Relaxed structures from a DFT study of the etch step (*O)2Si(OH)2 + H2O(g) + H2O(g) → (*O)Si(OH)3 + *OH + H2O(g) (H2O breaking the Si-O back bond, with a second H2O as the proton's relay; once the site has reacted with 1 H2O) on amorphous SiO2 with 4.1 OH per nm²

They can include metastable forms, forms that only their symmetry keeps from distorting, and reference structures, such as a clean host or a free molecule. Many lattices were held, and may come from another functional. Learned potentials proposed many of the starting structures, and made any amorphous part.

A slab (14 H, 61 O and 29 Si atoms), relaxed in r2SCAN+rVV10 with the first 34 atoms held:
104
Lattice="12.0481 0 0 -0.1842 12.0409 0 0 0 25" pbc="T T F"
H 6.5 8.5 6
H 1.4 2.37 6.22
H 5.89 4.25 6.19
H 11.44 11.55 6.24
O 0.27 11.59 6.62
O 0.77 2.23 6.93
O 8.16 3.64 7.09
H 10.63 4.23 7.21
Si 6.61 3.96 7.44
Si 6.57 8.68 7.45
Si 0.77 0.76 7.65
O 7.19 10.18 7.74
H 2.94 4.14 7.88
Si 9.44 3.98 8.03
O 7.55 7.55 8.09
O 5.08 8.57 8.09
O 2.24 0.4 8.21
O 5.94 2.67 8.15
O 6.49 5.18 8.48
O 9.14 0.08 8.7
O 11.7 0.87 8.78
O 9.07 5.37 8.81
O 3.88 10.75 8.88
O 9.7 2.68 8.95
Si 7.65 6.18 8.97
Si 7.95 10.88 9
Si 10.2 1.18 9.3
Si 4.28 9.27 9.31
Si 3.33 0.06 9.35
O 8.81 9.66 9.65
O 2.97 8.44 9.83
O 6.86 11.43 10.1
O 5.33 9.28 10.56
O 2.31 11.82 10.69
Si 2.984 4.278 9.338
O 2.902 5.868 9.51
O 4.468 1.167 9.658
Si 5.35 2.522 9.662
O 4.377 3.762 9.979
O 1.806 3.529 10.165
O 7.357 6.437 10.542
Si 2.916 7.03 10.6
O 6.515 2.609 10.796
O 10.285 1.04 10.903
Si 9.191 9.483 11.207
O 10.656 10.063 11.438
O 11.693 3.163 11.482
O 1.563 6.977 11.45
O 4.275 6.976 11.493
Si 1.247 3.267 11.669
O 9.085 7.953 11.709
Si 7.063 11.469 11.709
O 9.009 3.142 11.769
Si 10.41 2.305 11.921
Si 5.034 8.364 11.898
Si 7.572 2.418 12.004
Si 7.733 7.065 11.983
O 7.904 0.837 12.099
O 8.112 10.303 12.101
Si 1.989 0.254 12.151
H 10.812 6.748 12.18
O 1.936 1.895 12.252
O 11.34 5.953 12.347
O 0.304 11.781 12.392
O 6.481 7.973 12.509
O 1.498 4.585 12.62
Si 0.886 6.107 12.632
O 5.801 11.287 12.709
Si 11.319 10.628 12.801
O 3.992 9.137 12.855
O 8.108 6.008 13.12
O 2.723 11.513 13.24
O 10.686 1.838 13.431
O -0.03 9.319 13.43
O 7.044 2.792 13.493
H 10.54 4.766 13.699
O 10.188 11.29 13.758
Si 3.305 10.149 13.923
O 1.156 6.965 13.983
H 7.706 10.072 14.096
Si 5.868 11.265 14.366
Si 10.216 0.708 14.486
O 9.957 4.688 14.469
Si 8.916 5.926 14.547
Si 0.819 8.47 14.52
Si 7.289 1.88 14.827
O 9.641 7.374 14.782
O 2.186 9.321 14.753
O 7.145 10.365 14.829
O 6.145 0.735 14.934
O 8.688 1.07 14.877
O 4.489 10.632 14.915
O 11.167 0.749 15.789
O 7.936 5.687 15.813
O -0.094 8.327 15.839
H 7.582 4.787 15.921
O 7.156 2.948 16.049
H 8.817 9.787 16.049
Si 10.347 8.125 16.062
O 9.761 9.638 16.193
H 10.988 11.984 16.316
H 7.204 2.6 16.944
H 9.38 6.644 17.389
O 10.151 7.223 17.391

A slab (18 H, 63 O and 29 Si atoms), relaxed in r2SCAN+rVV10 with the first 34 atoms held:
110
Lattice="12.0481 0 0 -0.1842 12.0409 0 0 0 27.5" pbc="T T F"
H 6.5 8.5 6
H 1.4 2.37 6.22
H 5.89 4.25 6.19
H 11.44 11.55 6.24
O 0.27 11.59 6.62
O 0.77 2.23 6.93
O 8.16 3.64 7.09
H 10.63 4.23 7.21
Si 6.61 3.96 7.44
Si 6.57 8.68 7.45
Si 0.77 0.76 7.65
O 7.19 10.18 7.74
H 2.94 4.14 7.88
Si 9.44 3.98 8.03
O 7.55 7.55 8.09
O 5.08 8.57 8.09
O 2.24 0.4 8.21
O 5.94 2.67 8.15
O 6.49 5.18 8.48
O 9.14 0.08 8.7
O 11.7 0.87 8.78
O 9.07 5.37 8.81
O 9.7 2.68 8.95
O 3.88 10.75 8.88
Si 7.65 6.18 8.97
Si 7.95 10.88 9
Si 10.2 1.18 9.3
Si 4.28 9.27 9.31
Si 3.33 0.06 9.35
O 8.81 9.66 9.65
O 2.97 8.44 9.83
O 6.86 11.43 10.1
O 5.33 9.28 10.56
O 2.31 11.82 10.69
Si 2.975 4.27 9.341
O 2.858 5.857 9.538
O 4.465 1.171 9.658
Si 5.352 2.524 9.664
O 4.374 3.766 9.975
O 1.803 3.505 10.166
O 7.367 6.432 10.544
Si 2.931 7.034 10.608
O 6.515 2.615 10.797
O 10.291 1.034 10.902
Si 9.2 9.492 11.202
O 10.672 10.064 11.408
O 11.688 3.157 11.503
O 1.607 7.024 11.508
O 4.305 6.967 11.472
Si 1.244 3.252 11.671
O 9.105 7.956 11.693
Si 7.066 11.461 11.714
O 9.011 3.136 11.778
Si 10.404 2.289 11.93
Si 5.051 8.359 11.897
Si 7.569 2.41 12.013
Si 7.754 7.074 11.973
O 7.91 0.832 12.078
H 10.832 6.773 12.09
O 8.123 10.301 12.097
Si 1.988 0.242 12.155
O 1.936 1.886 12.263
O 11.349 5.969 12.255
O 0.299 11.78 12.396
O 6.496 7.962 12.509
O 1.488 4.586 12.613
Si 0.884 6.112 12.616
O 5.818 11.274 12.73
Si 11.318 10.616 12.783
O 4.001 9.111 12.86
O 8.167 6.027 13.116
O 2.713 11.483 13.235
O 10.679 1.822 13.441
O -0.034 9.301 13.401
O 7.044 2.779 13.495
H 10.532 4.809 13.524
O 10.165 11.263 13.725
Si 3.295 10.12 13.923
O 1.084 6.912 14.024
H 7.856 10.28 14.338
O 10.081 4.747 14.386
Si 5.856 11.271 14.393
Si 10.193 0.673 14.475
Si 9.008 5.984 14.511
Si 0.761 8.463 14.537
O 2.168 9.272 14.729
O 8.661 1.019 14.839
O 9.781 7.393 14.776
O 6.123 0.747 14.934
Si 7.28 1.89 14.866
O 7.084 10.334 14.918
O 4.472 10.616 14.916
H 11.396 4.876 15.622
H 0.607 5.769 15.668
O 11.143 0.663 15.779
O 8.058 5.599 15.773
O 11.911 8.305 15.84
H 7.425 3.801 16.036
O 7.194 2.862 16.135
O 0.007 5.265 16.245
Si 10.222 8.187 16.194
H 11.034 11.832 16.193
O 10.126 9.848 16.309
H 8.009 6.363 16.393
H 7.957 8.534 16.648
H 9.282 10.155 16.655
H 11.375 6.195 16.957
O 8.651 7.945 16.967
O 10.742 6.975 17.404
H 9.994 6.609 17.894

A slab (18 H, 63 O and 29 Si atoms), relaxed in r2SCAN+rVV10 with the first 34 atoms held:
110
Lattice="12.0481 0 0 -0.1842 12.0409 0 0 0 27.5" pbc="T T F"
H 6.5 8.5 6
H 1.4 2.37 6.22
H 5.89 4.25 6.19
H 11.44 11.55 6.24
O 0.27 11.59 6.62
O 0.77 2.23 6.93
O 8.16 3.64 7.09
H 10.63 4.23 7.21
Si 6.61 3.96 7.44
Si 6.57 8.68 7.45
Si 0.77 0.76 7.65
O 7.19 10.18 7.74
H 2.94 4.14 7.88
Si 9.44 3.98 8.03
O 7.55 7.55 8.09
O 5.08 8.57 8.09
O 2.24 0.4 8.21
O 5.94 2.67 8.15
O 6.49 5.18 8.48
O 9.14 0.08 8.7
O 11.7 0.87 8.78
O 9.07 5.37 8.81
O 9.7 2.68 8.95
O 3.88 10.75 8.88
Si 7.65 6.18 8.97
Si 7.95 10.88 9
Si 10.2 1.18 9.3
Si 4.28 9.27 9.31
Si 3.33 0.06 9.35
O 8.81 9.66 9.65
O 2.97 8.44 9.83
O 6.86 11.43 10.1
O 5.33 9.28 10.56
O 2.31 11.82 10.69
Si 2.984 4.28 9.337
O 2.902 5.87 9.513
O 4.468 1.168 9.657
Si 5.351 2.523 9.666
O 4.376 3.764 9.977
O 1.804 3.53 10.158
O 7.33 6.447 10.532
Si 2.886 7.032 10.603
O 6.505 2.609 10.811
O 10.295 1.047 10.903
Si 9.186 9.486 11.221
O 1.511 6.96 11.426
O 11.669 3.2 11.45
O 4.234 6.987 11.518
O 10.655 10.018 11.534
Si 1.223 3.274 11.655
O 9.052 7.953 11.72
Si 7.064 11.495 11.701
O 8.999 3.163 11.758
Si 10.399 2.329 11.903
Si 5.014 8.372 11.894
Si 7.569 2.429 12.022
Si 7.699 7.071 11.968
O 7.924 0.851 12.087
O 8.1 10.315 12.104
Si 1.983 0.246 12.154
O 1.865 1.882 12.236
H 10.807 6.747 12.272
O 11.322 5.958 12.495
O 6.454 7.972 12.521
O 0.351 11.667 12.466
O 1.492 4.581 12.616
Si 0.892 6.11 12.661
O 5.783 11.339 12.674
O 3.999 9.183 12.834
Si 11.319 10.565 12.914
O 8.058 5.983 13.084
O 2.801 11.595 13.226
O 10.679 1.867 13.413
O 7.07 2.801 13.514
O -0.131 9.253 13.632
O 10.202 11.306 13.835
H 10.391 4.945 13.89
Si 3.324 10.206 13.896
O 1.237 6.968 13.987
H 7.672 10.115 13.986
Si 5.849 11.328 14.326
Si 10.224 0.755 14.496
Si 8.604 5.943 14.618
Si 0.885 8.443 14.624
O 9.816 4.866 14.673
O 2.202 9.395 14.694
O 7.115 10.373 14.742
O 6.146 0.764 14.922
O 8.684 1.049 14.87
Si 7.3 1.911 14.888
O 4.51 10.647 14.906
O 9.076 7.438 15.077
O 7.451 5.436 15.651
O 11.206 0.901 15.767
H 8.56 10.38 15.956
H 7.233 3.795 16.079
H 6.981 6.146 16.121
O 0.28 8.247 16.084
O 7.175 2.825 16.184
H 11.176 5.297 16.178
H 6.543 8.709 16.192
H 11.181 0.211 16.435
H 0.057 7.316 16.362
Si 8.711 8.26 16.447
O 9.186 9.803 16.423
O 7.091 8.08 16.678
O 11.572 5.84 16.877
H 10.802 6.202 17.347
O 9.452 7.478 17.671
H 9.523 7.952 18.504

A slab (18 H, 63 O and 29 Si atoms), relaxed in r2SCAN+rVV10 with the first 34 atoms held:
110
Lattice="12.0481 0 0 -0.1842 12.0409 0 0 0 27.5" pbc="T T F"
H 6.5 8.5 6
H 1.4 2.37 6.22
H 5.89 4.25 6.19
H 11.44 11.55 6.24
O 0.27 11.59 6.62
O 0.77 2.23 6.93
O 8.16 3.64 7.09
H 10.63 4.23 7.21
Si 6.61 3.96 7.44
Si 6.57 8.68 7.45
Si 0.77 0.76 7.65
O 7.19 10.18 7.74
H 2.94 4.14 7.88
Si 9.44 3.98 8.03
O 7.55 7.55 8.09
O 5.08 8.57 8.09
O 2.24 0.4 8.21
O 5.94 2.67 8.15
O 6.49 5.18 8.48
O 9.14 0.08 8.7
O 11.7 0.87 8.78
O 9.07 5.37 8.81
O 9.7 2.68 8.95
O 3.88 10.75 8.88
Si 7.65 6.18 8.97
Si 7.95 10.88 9
Si 10.2 1.18 9.3
Si 4.28 9.27 9.31
Si 3.33 0.06 9.35
O 8.81 9.66 9.65
O 2.97 8.44 9.83
O 6.86 11.43 10.1
O 5.33 9.28 10.56
O 2.31 11.82 10.69
Si 2.989 4.285 9.332
O 2.927 5.876 9.497
O 4.468 1.167 9.659
Si 5.348 2.524 9.66
O 4.375 3.762 9.979
O 1.805 3.543 10.152
O 7.364 6.443 10.539
Si 2.902 7.029 10.596
O 6.513 2.624 10.789
O 10.282 1.035 10.901
Si 9.186 9.511 11.218
O 1.52 6.945 11.403
O 11.694 3.161 11.452
O 4.243 6.987 11.516
O 10.64 10.107 11.488
O 9.013 3.161 11.736
Si 1.245 3.268 11.652
O 9.089 7.977 11.711
Si 7.061 11.485 11.711
Si 10.405 2.314 11.896
Si 5.037 8.363 11.902
Si 7.576 2.441 11.992
Si 7.75 7.075 11.973
Si 1.985 0.26 12.148
O 7.899 0.86 12.092
O 8.112 10.331 12.108
O 1.937 1.9 12.236
H 10.783 6.714 12.266
O 11.32 5.926 12.433
O 0.303 11.795 12.421
O 6.478 7.946 12.511
O 1.497 4.577 12.615
Si 0.876 6.096 12.62
O 5.798 11.319 12.711
O 4.018 9.155 12.868
Si 11.317 10.648 12.855
O 8.179 6.002 13.08
O 2.729 11.526 13.231
O 10.664 1.87 13.411
O -0.025 9.325 13.45
O 7.07 2.839 13.481
H 10.422 4.473 13.937
O 1.208 6.974 13.946
Si 3.317 10.172 13.921
O 10.233 11.311 13.878
Si 5.85 11.327 14.367
Si 10.251 0.78 14.535
Si 0.853 8.467 14.505
H 7.93 10.457 14.505
O 9.772 4.537 14.648
Si 8.849 5.876 14.562
Si 7.309 1.923 14.815
O 2.202 9.339 14.75
O 6.132 0.81 14.889
O 8.682 1.066 14.868
O 9.736 7.213 14.87
O 7.056 10.38 14.909
O 4.482 10.677 14.921
O 7.694 5.757 15.695
O 11.183 0.965 15.809
O -0.016 8.277 15.842
H 7.364 4.855 15.863
O 7.196 2.989 16.041
Si 10.591 7.602 16.229
H 6.996 8.947 16.196
H 11.315 0.209 16.447
H 7.173 7.443 16.55
H 10.914 5.422 16.66
H 7.481 2.691 16.909
O 7.25 8.342 16.912
O 10.812 6.264 17.115
H 8.828 8.628 17.128
O 9.825 8.741 17.073
H 10.736 10.231 17.365
H 0.172 10.625 17.475
O 11.336 11.002 17.46

A slab (18 H, 63 O and 29 Si atoms), relaxed in r2SCAN+rVV10 with the first 34 atoms held:
110
Lattice="12.0481 0 0 -0.1842 12.0409 0 0 0 27.5" pbc="T T F"
H 6.5 8.5 6
H 1.4 2.37 6.22
H 5.89 4.25 6.19
H 11.44 11.55 6.24
O 0.27 11.59 6.62
O 0.77 2.23 6.93
O 8.16 3.64 7.09
H 10.63 4.23 7.21
Si 6.61 3.96 7.44
Si 6.57 8.68 7.45
Si 0.77 0.76 7.65
O 7.19 10.18 7.74
H 2.94 4.14 7.88
Si 9.44 3.98 8.03
O 7.55 7.55 8.09
O 5.08 8.57 8.09
O 2.24 0.4 8.21
O 5.94 2.67 8.15
O 6.49 5.18 8.48
O 9.14 0.08 8.7
O 11.7 0.87 8.78
O 9.07 5.37 8.81
O 9.7 2.68 8.95
O 3.88 10.75 8.88
Si 7.65 6.18 8.97
Si 7.95 10.88 9
Si 10.2 1.18 9.3
Si 4.28 9.27 9.31
Si 3.33 0.06 9.35
O 8.81 9.66 9.65
O 2.97 8.44 9.83
O 6.86 11.43 10.1
O 5.33 9.28 10.56
O 2.31 11.82 10.69
Si 2.99 4.286 9.331
O 2.931 5.877 9.495
O 4.468 1.167 9.659
Si 5.347 2.524 9.659
O 4.375 3.762 9.979
O 1.804 3.546 10.152
O 7.365 6.443 10.54
Si 2.901 7.029 10.595
O 6.512 2.623 10.788
O 10.282 1.035 10.9
Si 9.185 9.509 11.219
O 1.519 6.942 11.4
O 11.692 3.165 11.45
O 4.241 6.988 11.518
O 10.64 10.101 11.492
O 9.012 3.16 11.731
Si 1.244 3.271 11.652
O 9.085 7.977 11.717
Si 7.062 11.487 11.71
Si 10.405 2.316 11.894
Si 5.035 8.364 11.901
Si 7.577 2.442 11.989
Si 7.747 7.073 11.977
Si 1.984 0.261 12.147
O 7.898 0.861 12.093
O 8.112 10.332 12.107
O 1.933 1.901 12.234
H 10.787 6.719 12.276
O 11.322 5.929 12.438
O 0.304 11.79 12.422
O 6.475 7.946 12.513
O 1.497 4.577 12.616
Si 0.878 6.097 12.623
O 5.796 11.322 12.707
O 4.017 9.159 12.867
Si 11.317 10.645 12.858
O 8.168 6.002 13.089
O 2.731 11.532 13.232
O 10.669 1.866 13.407
O 7.068 2.843 13.477
O -0.029 9.324 13.461
O 1.217 6.98 13.944
Si 3.319 10.176 13.919
O 10.23 11.311 13.877
H 10.477 4.396 14.005
Si 5.848 11.332 14.361
Si 10.25 0.781 14.532
Si 8.877 5.822 14.546
Si 0.861 8.467 14.508
H 7.936 10.477 14.512
O 9.722 4.44 14.602
Si 7.309 1.925 14.807
O 2.206 9.345 14.751
O 6.129 0.815 14.885
O 8.68 1.067 14.862
O 9.791 7.133 14.874
O 7.057 10.389 14.902
O 4.485 10.68 14.919
O 7.753 5.719 15.72
O 11.178 0.962 15.809
H 7.389 4.825 15.864
O 0.004 8.282 15.856
O 7.192 2.984 16.042
H 6.958 8.931 16.125
Si 10.618 7.594 16.223
H 11.297 0.207 16.45
H 7.148 7.421 16.458
O 7.217 8.316 16.832
H 7.457 2.666 16.91
H 8.789 8.625 17.018
O 9.785 8.753 16.981
O 10.99 6.3 17.124
H 10.338 5.609 17.258
H 10.69 10.236 17.342
H 0.127 10.619 17.468
O 11.292 11.001 17.47

A slab (18 H, 63 O and 29 Si atoms), relaxed in r2SCAN+rVV10 with the first 34 atoms held:
110
Lattice="12.0481 0 0 -0.1842 12.0409 0 0 0 27.5" pbc="T T F"
H 6.5 8.5 6
H 1.4 2.37 6.22
H 5.89 4.25 6.19
H 11.44 11.55 6.24
O 0.27 11.59 6.62
O 0.77 2.23 6.93
O 8.16 3.64 7.09
H 10.63 4.23 7.21
Si 6.61 3.96 7.44
Si 6.57 8.68 7.45
Si 0.77 0.76 7.65
O 7.19 10.18 7.74
H 2.94 4.14 7.88
Si 9.44 3.98 8.03
O 7.55 7.55 8.09
O 5.08 8.57 8.09
O 2.24 0.4 8.21
O 5.94 2.67 8.15
O 6.49 5.18 8.48
O 9.14 0.08 8.7
O 11.7 0.87 8.78
O 9.07 5.37 8.81
O 9.7 2.68 8.95
O 3.88 10.75 8.88
Si 7.65 6.18 8.97
Si 7.95 10.88 9
Si 10.2 1.18 9.3
Si 4.28 9.27 9.31
Si 3.33 0.06 9.35
O 8.81 9.66 9.65
O 2.97 8.44 9.83
O 6.86 11.43 10.1
O 5.33 9.28 10.56
O 2.31 11.82 10.69
Si 2.992 4.286 9.333
O 2.931 5.877 9.498
O 4.467 1.167 9.659
Si 5.35 2.521 9.66
O 4.377 3.76 9.98
O 1.805 3.552 10.159
O 7.359 6.445 10.539
Si 2.904 7.03 10.597
O 6.516 2.617 10.79
O 10.287 1.045 10.904
Si 9.205 9.495 11.204
O 1.523 6.947 11.407
O 10.674 10.076 11.425
O 11.696 3.173 11.465
O 4.246 6.988 11.517
Si 1.249 3.279 11.66
O 9.101 7.961 11.697
Si 7.079 11.457 11.721
O 9.01 3.151 11.759
Si 10.412 2.319 11.908
Si 5.034 8.368 11.901
Si 7.574 2.422 11.995
Si 7.748 7.082 11.972
Si 1.99 0.27 12.143
O 7.898 0.844 12.096
O 8.143 10.316 12.09
O 1.945 1.909 12.24
H 10.789 6.718 12.232
O 11.326 5.941 12.45
O 0.306 11.806 12.388
O 6.477 7.959 12.511
O 1.502 4.585 12.626
Si 0.884 6.105 12.633
Si 11.329 10.642 12.788
O 5.84 11.261 12.751
O 4.002 9.149 12.868
O 8.157 6.019 13.094
O 2.722 11.531 13.234
O 10.688 1.869 13.425
O -0.012 9.333 13.409
O 7.052 2.809 13.484
O 10.216 11.308 13.767
Si 3.3 10.171 13.917
H 10.488 4.642 13.961
O 1.22 6.986 13.955
Si 5.876 11.264 14.41
Si 10.234 0.731 14.478
Si 0.828 8.475 14.498
O 9.81 4.644 14.649
Si 8.845 5.939 14.577
Si 7.31 1.896 14.814
O 2.187 9.338 14.755
O 6.166 0.756 14.913
O 8.703 1.073 14.876
O 9.598 7.352 14.87
O 4.467 10.65 14.926
O 7.082 10.356 14.999
H 6.797 9.467 15.321
H 9.007 9.927 15.511
O 7.665 5.74 15.688
O 11.187 0.798 15.78
H 7.395 4.814 15.842
O -0.102 8.298 15.796
H 6.65 7.127 15.948
O 7.191 2.973 16.035
H 5.316 7.928 16.138
O 6.274 8.021 16.128
Si 10.34 8.175 16.091
O 9.7 9.678 16.142
H 11.202 0.001 16.32
H 7.496 2.683 16.9
O 10.19 7.432 17.505
H 7.209 8.42 17.751
H 9.364 7.673 17.982
H 8.279 9.455 18.073
O 7.902 8.629 18.402

A slab (18 H, 63 O and 29 Si atoms), relaxed in r2SCAN+rVV10 with the first 34 atoms held:
110
Lattice="12.0481 0 0 -0.1842 12.0409 0 0 0 27.5" pbc="T T F"
H 6.5 8.5 6
H 1.4 2.37 6.22
H 5.89 4.25 6.19
H 11.44 11.55 6.24
O 0.27 11.59 6.62
O 0.77 2.23 6.93
O 8.16 3.64 7.09
H 10.63 4.23 7.21
Si 6.61 3.96 7.44
Si 6.57 8.68 7.45
Si 0.77 0.76 7.65
O 7.19 10.18 7.74
H 2.94 4.14 7.88
Si 9.44 3.98 8.03
O 7.55 7.55 8.09
O 5.08 8.57 8.09
O 2.24 0.4 8.21
O 5.94 2.67 8.15
O 6.49 5.18 8.48
O 9.14 0.08 8.7
O 11.7 0.87 8.78
O 9.07 5.37 8.81
O 9.7 2.68 8.95
O 3.88 10.75 8.88
Si 7.65 6.18 8.97
Si 7.95 10.88 9
Si 10.2 1.18 9.3
Si 4.28 9.27 9.31
Si 3.33 0.06 9.35
O 8.81 9.66 9.65
O 2.97 8.44 9.83
O 6.86 11.43 10.1
O 5.33 9.28 10.56
O 2.31 11.82 10.69
Si 2.976 4.268 9.34
O 2.864 5.856 9.533
O 4.466 1.169 9.658
Si 5.352 2.523 9.664
O 4.374 3.764 9.977
O 1.802 3.503 10.16
O 7.354 6.43 10.544
Si 2.927 7.033 10.602
O 6.514 2.609 10.796
O 10.29 1.036 10.902
Si 9.185 9.479 11.208
O 10.654 10.047 11.444
O 11.681 3.166 11.489
O 1.595 7.027 11.489
O 4.295 6.969 11.477
Si 1.236 3.254 11.664
O 9.081 7.943 11.704
Si 7.06 11.467 11.711
O 9.006 3.137 11.778
Si 10.402 2.296 11.927
Si 5.039 8.363 11.895
Si 7.565 2.409 12.015
Si 7.726 7.063 11.981
O 7.913 0.832 12.081
H 10.828 6.785 12.073
O 8.105 10.294 12.101
Si 1.981 0.243 12.152
O 11.344 5.982 12.245
O 1.921 1.886 12.258
O 0.298 11.765 12.389
O 6.481 7.972 12.513
O 1.485 4.593 12.597
Si 0.88 6.114 12.603
O 5.802 11.288 12.716
Si 11.31 10.62 12.807
O 3.988 9.122 12.85
O 8.089 6.006 13.132
O 2.708 11.494 13.24
O 10.688 1.825 13.432
O -0.043 9.306 13.44
O 7.032 2.776 13.494
H 10.532 4.885 13.488
O 10.18 11.278 13.763
Si 3.303 10.135 13.921
O 1.092 6.922 14.005
H 7.709 10.097 14.104
O 10.068 4.77 14.339
Si 5.863 11.276 14.379
Si 10.194 0.702 14.487
Si 8.965 5.961 14.506
Si 0.802 8.458 14.527
O 9.668 7.418 14.726
O 2.186 9.28 14.737
O 8.664 1.051 14.843
O 7.131 10.358 14.838
O 6.13 0.74 14.944
Si 7.271 1.896 14.871
O 4.482 10.622 14.91
H 11.566 4.559 15.48
H 0.84 5.338 15.528
O 11.153 0.759 15.784
O 8.019 5.576 15.774
O -0.099 8.306 15.858
H 7.405 3.803 16.032
O 0.345 4.648 15.987
O 7.155 2.868 16.134
Si 10.329 8.13 16.063
H 8.798 9.796 16.056
O 9.738 9.633 16.212
H 11.1 0.001 16.375
H 8.354 5.965 16.6
O 9.966 7.173 17.303
H 0.005 5.173 17.561
H 10.656 6.623 17.788
O 11.754 5.649 18.378
H 11.457 4.972 18.992

A slab (16 H, 62 O and 29 Si atoms), relaxed in r2SCAN+rVV10 with the first 34 atoms held:
107
Lattice="12.0481 0 0 -0.1842 12.0409 0 0 0 27.5" pbc="T T F"
H 6.5 8.5 6
H 1.4 2.37 6.22
H 5.89 4.25 6.19
H 11.44 11.55 6.24
O 0.27 11.59 6.62
O 0.77 2.23 6.93
O 8.16 3.64 7.09
H 10.63 4.23 7.21
Si 6.61 3.96 7.44
Si 6.57 8.68 7.45
Si 0.77 0.76 7.65
O 7.19 10.18 7.74
H 2.94 4.14 7.88
Si 9.44 3.98 8.03
O 7.55 7.55 8.09
O 5.08 8.57 8.09
O 2.24 0.4 8.21
O 5.94 2.67 8.15
O 6.49 5.18 8.48
O 9.14 0.08 8.7
O 11.7 0.87 8.78
O 9.07 5.37 8.81
O 9.7 2.68 8.95
O 3.88 10.75 8.88
Si 7.65 6.18 8.97
Si 7.95 10.88 9
Si 10.2 1.18 9.3
Si 4.28 9.27 9.31
Si 3.33 0.06 9.35
O 8.81 9.66 9.65
O 2.97 8.44 9.83
O 6.86 11.43 10.1
O 5.33 9.28 10.56
O 2.31 11.82 10.69
Si 2.977 4.286 9.338
O 2.876 5.873 9.527
O 4.462 1.173 9.658
Si 5.343 2.529 9.661
O 4.373 3.773 9.972
O 1.806 3.527 10.164
O 7.312 6.45 10.521
Si 2.886 7.038 10.615
O 6.492 2.619 10.81
O 10.296 1.054 10.904
Si 9.195 9.47 11.215
O 11.67 3.211 11.448
O 1.52 6.979 11.46
O 4.239 6.987 11.518
O 10.674 9.999 11.519
O 8.99 3.167 11.737
Si 1.222 3.282 11.661
O 9.058 7.93 11.697
Si 7.086 11.466 11.713
Si 10.395 2.346 11.895
Si 5.022 8.372 11.893
Si 7.566 2.429 12.001
Si 7.693 7.06 11.96
O 7.905 0.852 12.09
O 8.151 10.326 12.094
Si 1.993 0.253 12.154
O 1.865 1.888 12.243
H 10.808 6.746 12.236
O 11.326 5.988 12.544
O 6.462 7.986 12.512
O 0.362 11.668 12.46
O 1.496 4.589 12.624
Si 0.895 6.116 12.683
O 5.842 11.275 12.733
O 3.989 9.182 12.819
Si 11.327 10.566 12.889
O 7.994 5.944 13.064
O 2.81 11.604 13.232
O 10.655 1.888 13.409
O 7.087 2.799 13.51
O -0.115 9.248 13.603
O 10.246 11.31 13.849
Si 3.352 10.214 13.886
O 1.251 6.969 14.023
H 10.394 5.506 14.2
Si 5.908 11.27 14.387
Si 10.282 0.762 14.506
Si 0.912 8.46 14.586
Si 8.346 6.18 14.659
O 2.223 9.404 14.697
Si 7.34 1.871 14.83
H 7.681 8.374 14.831
O 6.178 0.752 14.916
O 8.722 1.023 14.891
O 8.467 7.806 14.89
O 7.105 10.322 14.939
O 4.528 10.628 14.911
O 9.781 5.499 14.953
H 8.009 10.662 14.952
O 7.193 5.635 15.632
O 11.226 0.942 15.783
H 7.123 4.676 15.778
H 9.439 8.772 15.915
O 0.258 8.3 16.045
O 7.244 2.912 16.076
H 11.541 0.151 16.264
O 9.894 9.487 16.415
H 7.701 2.682 16.89
Si 11.372 9.231 16.994
O -0.052 10.759 17.052
H 0.798 10.864 17.488
O 11.437 8.514 18.448
H 10.727 8.709 19.063
